Relaxed point defects in DyPdAl (P-62m)

Each is one defect in a periodic cell, named by the atoms that it adds and removes. Nearby atoms may have rearranged, and its site needn't be the most stable one. Unless it was free, the lattice is the bulk crystal's, which may come from another functional.

One interstitial H atom (Al6Dy6HPd6, net moment 0.6 μB), relaxed in r2SCAN with the lattice free:
19
Lattice="-3.5387 -6.1292 -0.0001 7.0774 0 0 0 -0.0002 8.2185" pbc="T T T"
Dy 2.097 -3.569 0.013
Dy 5.581 -2.538 0.013
Pd 0.003 -0.005 0.013
Dy 2.946 -0.037 0.013
Pd 0.003 -4.091 2.043
Al -2.702 -4.695 2.055
Pd 3.542 -2.048 2.104
Al 0.832 -1.446 2.055
Al 5.417 -0.002 2.055
Dy -0.626 -6.082 4.122
Dy 2.041 -3.64 4.122
Dy -1.407 -2.551 4.123
H 3.542 -2.048 4.123
Pd 0.003 -0.005 4.123
Pd 3.542 -2.048 6.141
Al -2.702 -4.695 6.19
Pd 0.003 -4.091 6.202
Al 0.832 -1.446 6.19
Al 5.417 -0.002 6.19
